Relaxed surfaces of MnPt7 (Fm-3m)

Miller indices refer to the conventional cell with roughly a = 7.9 Å. A slab's termination, or an adsorbate's site, needn't be the most stable one. Unless it was free, the lattice is the bulk crystal's, which may come from another functional.

A (111) slab (4 Mn and 28 Pt atoms), relaxed in RPBE with the first 16 atoms held:
32
Lattice="5.6316 0 0 0 9.7385 0 0 0 21.1717" pbc="T T F"
Mn 0 0.005 5.828
Mn 2.816 4.874 5.828
Pt 1.401 2.438 5.899
Pt 4.231 2.438 5.899
Pt 0 4.857 5.896
Pt 1.415 7.307 5.899
Pt 4.216 7.307 5.899
Pt 2.816 9.727 5.896
Pt 1.408 0.806 8.187
Pt 4.224 0.806 8.187
Pt 0 3.241 8.187
Pt 2.816 3.241 8.187
Pt 1.408 5.676 8.187
Pt 4.224 5.676 8.187
Pt 0 8.11 8.187
Pt 2.816 8.11 8.187
Pt 0 1.614 10.463
Mn 2.816 1.612 10.526
Pt 1.409 4.049 10.46
Pt 4.223 4.049 10.46
Mn 0 6.482 10.526
Pt 2.816 6.484 10.463
Pt 1.407 8.918 10.46
Pt 4.224 8.918 10.46
Pt 2.816 0.005 12.755
Pt 1.421 2.415 12.757
Pt 4.211 2.415 12.757
Pt 0 4.874 12.755
Pt 2.816 4.857 12.773
Pt 1.395 7.285 12.757
Pt 4.237 7.285 12.757
Pt 0 9.726 12.773

A (111) slab (4 Mn and 28 Pt atoms), relaxed in RPBE with the first 16 atoms held:
32
Lattice="5.6316 0 0 0 9.7385 0 0 0 21.1717" pbc="T T F"
Pt 2.816 0.007 5.909
Pt 1.425 2.41 5.908
Pt 4.207 2.41 5.908
Pt 0 4.877 5.909
Pt 2.816 4.855 5.879
Pt 1.391 7.28 5.908
Pt 4.241 7.28 5.908
Pt 0 9.724 5.879
Pt 0 1.613 8.187
Mn 2.816 1.613 8.187
Pt 1.408 4.047 8.187
Pt 4.224 4.047 8.187
Mn 0 6.482 8.187
Pt 2.816 6.482 8.187
Pt 1.408 8.916 8.187
Pt 4.224 8.916 8.187
Pt 1.402 0.802 10.467
Pt 4.229 0.802 10.467
Pt 0 3.241 10.48
Pt 2.816 3.247 10.466
Pt 1.414 5.671 10.467
Pt 4.218 5.671 10.467
Pt 0 8.116 10.466
Pt 2.816 8.11 10.48
Mn 0 0.004 12.833
Pt 1.403 2.436 12.757
Pt 4.229 2.436 12.757
Pt 0 4.859 12.761
Mn 2.816 4.874 12.833
Pt 1.413 7.306 12.757
Pt 4.219 7.306 12.757
Pt 2.816 9.728 12.761

A (111) slab with H added as an adsorbate (1 H, 8 Mn and 56 Pt atoms), relaxed in RPBE with the first 32 atoms held:
65
Lattice="5.6316 9.7385 0 -5.6316 9.7385 0 0 0 21.1717" pbc="T T F"
Pt 0 4.877 5.909
Pt -1.391 7.28 5.908
Pt 1.391 7.28 5.908
Pt -2.816 9.746 5.909
Pt 0 9.724 5.879
Pt 2.816 9.746 5.909
Pt -4.207 12.149 5.908
Pt -1.425 12.149 5.908
Pt 1.425 12.149 5.908
Pt 4.207 12.149 5.908
Pt -2.816 14.593 5.879
Pt 0 14.615 5.909
Pt 2.816 14.593 5.879
Pt -1.391 17.018 5.908
Pt 1.391 17.018 5.908
Pt 0 19.463 5.879
Pt 0 1.613 8.187
Pt -1.408 4.047 8.187
Pt 1.408 4.047 8.187
Pt -2.816 6.482 8.187
Mn 0 6.482 8.187
Pt 2.816 6.482 8.187
Pt -4.224 8.916 8.187
Pt -1.408 8.916 8.187
Pt 1.408 8.916 8.187
Pt 4.224 8.916 8.187
Mn -2.816 11.351 8.187
Pt 0 11.351 8.187
Mn 2.816 11.351 8.187
Pt -1.408 13.786 8.187
Pt 1.408 13.786 8.187
Mn 0 16.22 8.187
Pt 0.011 3.238 10.487
Pt -1.413 5.674 10.46
Pt 1.413 5.673 10.466
Pt -2.816 8.126 10.487
Pt -0.001 8.118 10.466
Pt 2.816 8.113 10.479
Pt -4.227 10.545 10.478
Pt -1.404 10.545 10.478
Pt 1.401 10.544 10.466
Pt 4.23 10.544 10.466
Pt -2.816 12.985 10.478
Pt -0.011 12.976 10.487
Pt 2.816 12.986 10.46
Pt -1.413 15.412 10.466
Pt 1.413 15.412 10.46
Pt 0.001 17.856 10.466
Pt -1.413 2.446 12.759
Pt 1.368 2.464 12.804
Mn -2.816 4.879 12.828
Pt -0.009 4.872 12.762
Mn 2.816 4.897 12.826
Pt -4.219 7.299 12.758
Pt -1.412 7.299 12.758
Pt 1.412 7.312 12.759
Pt 4.219 7.312 12.759
Pt -2.816 9.695 12.808
Mn 0.013 9.74 12.826
Pt 2.816 9.735 12.763
Mn 5.619 9.74 12.826
Pt -1.368 12.202 12.804
Pt 1.413 12.184 12.759
Pt 0.009 14.611 12.762
H -2.816 11.363 13.649

A (111) slab with H added as an adsorbate (1 H, 8 Mn and 56 Pt atoms), relaxed in RPBE with the first 32 atoms held:
65
Lattice="5.6316 9.7385 0 -5.6316 9.7385 0 0 0 21.1717" pbc="T T F"
Pt 0 4.877 5.909
Pt -1.391 7.28 5.908
Pt 1.391 7.28 5.908
Pt -2.816 9.746 5.909
Pt 0 9.724 5.879
Pt 2.816 9.746 5.909
Pt -4.207 12.149 5.908
Pt -1.425 12.149 5.908
Pt 1.425 12.149 5.908
Pt 4.207 12.149 5.908
Pt -2.816 14.593 5.879
Pt 0 14.615 5.909
Pt 2.816 14.593 5.879
Pt -1.391 17.018 5.908
Pt 1.391 17.018 5.908
Pt 0 19.463 5.879
Pt 0 1.613 8.187
Pt -1.408 4.047 8.187
Pt 1.408 4.047 8.187
Pt -2.816 6.482 8.187
Mn 0 6.482 8.187
Pt 2.816 6.482 8.187
Pt -4.224 8.916 8.187
Pt -1.408 8.916 8.187
Pt 1.408 8.916 8.187
Pt 4.224 8.916 8.187
Mn -2.816 11.351 8.187
Pt 0 11.351 8.187
Mn 2.816 11.351 8.187
Pt -1.408 13.786 8.187
Pt 1.408 13.786 8.187
Mn 0 16.22 8.187
Pt -0.003 3.246 10.495
Pt -1.408 5.671 10.475
Pt 1.403 5.659 10.484
Pt -2.815 8.112 10.478
Pt 0.003 8.116 10.463
Pt 2.819 8.111 10.474
Pt -4.226 10.542 10.465
Pt -1.399 10.542 10.464
Pt 1.406 10.543 10.464
Pt 4.238 10.56 10.483
Pt -2.812 12.985 10.464
Pt 0.002 12.984 10.478
Pt 2.821 12.985 10.473
Pt -1.415 15.412 10.464
Pt 1.417 15.411 10.466
Pt 0 17.857 10.463
Pt 0.021 4.894 12.83
Pt -4.215 7.312 12.76
Pt -1.411 7.327 12.755
Pt 1.422 7.313 12.753
Pt 4.225 7.309 12.757
Mn -5.621 9.739 12.831
Pt -2.806 9.734 12.765
Mn 0.008 9.746 12.83
Pt 2.821 9.729 12.756
Pt -4.201 12.166 12.751
Pt -1.395 12.177 12.761
Pt 1.394 12.176 12.754
Pt 4.219 12.151 12.825
Mn -2.803 14.616 12.831
Pt 0.002 14.604 12.764
Mn 2.798 14.631 12.817
H -0.918 3.78 13.837

A (111) slab with H added as an adsorbate (1 H, 8 Mn and 56 Pt atoms), relaxed in RPBE with the first 32 atoms held:
65
Lattice="5.6316 9.7385 0 -5.6316 9.7385 0 0 0 21.1717" pbc="T T F"
Mn 0 0.005 5.828
Mn -2.816 4.874 5.828
Mn 2.816 4.874 5.828
Mn 0 9.743 5.828
Pt -1.401 2.438 5.899
Pt 1.401 2.438 5.899
Pt 0 4.857 5.896
Pt -4.216 7.307 5.899
Pt -1.415 7.307 5.899
Pt 1.415 7.307 5.899
Pt 4.216 7.307 5.899
Pt -2.816 9.727 5.896
Pt 2.816 9.727 5.896
Pt -1.401 12.176 5.899
Pt 1.401 12.176 5.899
Pt 0 14.596 5.896
Pt 0 3.241 8.187
Pt -1.408 5.676 8.187
Pt 1.408 5.676 8.187
Pt -2.816 8.11 8.187
Pt 0 8.11 8.187
Pt 2.816 8.11 8.187
Pt -4.224 10.545 8.187
Pt -1.408 10.545 8.187
Pt 1.408 10.545 8.187
Pt 4.224 10.545 8.187
Pt -2.816 12.979 8.187
Pt 0 12.979 8.187
Pt 2.816 12.979 8.187
Pt -1.408 15.414 8.187
Pt 1.408 15.414 8.187
Pt 0 17.849 8.187
Pt 0 1.612 10.459
Pt -1.409 4.048 10.456
Pt 1.409 4.048 10.456
Pt -2.807 6.487 10.466
Mn 0 6.481 10.548
Pt 2.807 6.487 10.466
Pt -4.224 8.916 10.457
Pt -1.406 8.914 10.47
Pt 1.406 8.914 10.47
Pt 4.224 8.916 10.457
Mn -2.815 11.349 10.524
Pt 0 11.339 10.47
Mn 2.815 11.349 10.524
Pt -1.408 13.785 10.455
Pt 1.408 13.785 10.455
Mn 0 16.217 10.524
Pt 0 4.84 12.766
Pt -1.427 7.259 12.806
Pt 1.427 7.259 12.806
Pt -2.836 9.752 12.758
Pt 0 9.763 12.812
Pt 2.836 9.752 12.758
Pt -4.21 12.152 12.761
Pt -1.423 12.155 12.762
Pt 1.423 12.155 12.762
Pt 4.21 12.152 12.761
Pt -2.812 14.59 12.771
Pt 0 14.608 12.759
Pt 2.812 14.59 12.771
Pt -1.391 17.019 12.76
Pt 1.391 17.019 12.76
Pt 0 19.46 12.773
H 0 8.112 13.67

A (111) slab with O added as an adsorbate (8 Mn, 1 O and 56 Pt atoms, net moment 0.4 μB), relaxed in RPBE with the first 32 atoms held:
65
Lattice="5.6316 9.7385 0 -5.6316 9.7385 0 0 0 21.1717" pbc="T T F"
Pt 0 4.877 5.909
Pt -1.391 7.28 5.908
Pt 1.391 7.28 5.908
Pt -2.816 9.746 5.909
Pt 0 9.724 5.879
Pt 2.816 9.746 5.909
Pt -4.207 12.149 5.908
Pt -1.425 12.149 5.908
Pt 1.425 12.149 5.908
Pt 4.207 12.149 5.908
Pt -2.816 14.593 5.879
Pt 0 14.615 5.909
Pt 2.816 14.593 5.879
Pt -1.391 17.018 5.908
Pt 1.391 17.018 5.908
Pt 0 19.463 5.879
Pt 0 1.613 8.187
Pt -1.408 4.047 8.187
Pt 1.408 4.047 8.187
Pt -2.816 6.482 8.187
Mn 0 6.482 8.187
Pt 2.816 6.482 8.187
Pt -4.224 8.916 8.187
Pt -1.408 8.916 8.187
Pt 1.408 8.916 8.187
Pt 4.224 8.916 8.187
Mn -2.816 11.351 8.187
Pt 0 11.351 8.187
Mn 2.816 11.351 8.187
Pt -1.408 13.786 8.187
Pt 1.408 13.786 8.187
Mn 0 16.22 8.187
Pt 0.001 3.244 10.472
Pt -1.414 5.674 10.463
Pt 1.411 5.669 10.46
Pt -2.815 8.114 10.472
Pt -0.004 8.117 10.461
Pt 2.817 8.114 10.483
Pt -4.25 10.532 10.48
Pt -1.41 10.542 10.459
Pt 1.406 10.521 10.499
Pt 4.224 10.544 10.473
Pt -2.821 12.981 10.461
Pt -0.012 12.976 10.466
Pt 2.808 12.984 10.456
Pt -1.431 15.43 10.497
Pt 1.408 15.407 10.457
Pt -0.004 17.853 10.471
Pt -1.409 2.494 12.737
Pt -4.18 7.286 12.736
Pt 1.381 7.293 12.736
Pt 1.396 2.446 12.76
Pt -0.003 4.87 12.766
Mn 2.809 4.871 12.833
Pt -1.412 7.306 12.761
Pt -2.813 9.732 12.76
Mn -0.014 9.749 12.835
Pt 2.729 9.822 12.791
Pt -1.42 12.171 12.758
Pt 1.375 12.215 12.754
Pt 0.01 14.568 12.755
Mn 2.809 14.614 12.838
Pt -1.381 16.938 12.793
Mn -5.579 9.768 12.943
O 4.235 8.946 13.926

A (111) slab (8 Mn and 56 Pt atoms), relaxed in RPBE with the first 32 atoms held:
64
Lattice="5.6316 9.7385 0 -5.6316 9.7385 0 0 0 21.1717" pbc="T T F"
Pt 0 4.877 5.909
Pt -1.391 7.28 5.908
Pt 1.391 7.28 5.908
Pt -2.816 9.746 5.909
Pt 0 9.724 5.879
Pt 2.816 9.746 5.909
Pt -4.207 12.149 5.908
Pt -1.425 12.149 5.908
Pt 1.425 12.149 5.908
Pt 4.207 12.149 5.908
Pt -2.816 14.593 5.879
Pt 0 14.615 5.909
Pt 2.816 14.593 5.879
Pt -1.391 17.018 5.908
Pt 1.391 17.018 5.908
Pt 0 19.463 5.879
Pt 0 1.613 8.187
Pt -1.408 4.047 8.187
Pt 1.408 4.047 8.187
Pt -2.816 6.482 8.187
Mn 0 6.482 8.187
Pt 2.816 6.482 8.187
Pt -4.224 8.916 8.187
Pt -1.408 8.916 8.187
Pt 1.408 8.916 8.187
Pt 4.224 8.916 8.187
Mn -2.816 11.351 8.187
Pt 0 11.351 8.187
Mn 2.816 11.351 8.187
Pt -1.408 13.786 8.187
Pt 1.408 13.786 8.187
Mn 0 16.22 8.187
Pt -0.001 3.243 10.48
Pt -1.415 5.674 10.466
Pt 1.412 5.672 10.467
Pt -2.818 8.113 10.48
Pt -0.002 8.117 10.466
Pt 2.814 8.112 10.481
Pt -4.231 10.543 10.467
Pt -1.403 10.543 10.467
Pt 1.401 10.542 10.466
Pt 4.228 10.542 10.468
Pt -2.817 12.986 10.466
Pt -0.001 12.982 10.48
Pt 2.814 12.986 10.467
Pt -1.415 15.412 10.466
Pt 1.413 15.411 10.468
Pt -0.001 17.856 10.467
Mn -0.001 0.01 12.835
Pt -1.405 2.44 12.759
Pt 1.401 2.441 12.759
Mn -2.819 4.878 12.833
Pt -0.004 4.865 12.764
Mn 2.813 4.88 12.831
Pt -4.222 7.312 12.759
Pt -1.416 7.31 12.76
Pt 1.409 7.31 12.758
Pt 4.216 7.309 12.759
Pt -2.818 9.735 12.763
Mn -0.002 9.747 12.832
Pt 2.811 9.735 12.763
Pt -1.405 12.18 12.759
Pt 1.401 12.181 12.76
Pt -0.002 14.604 12.764
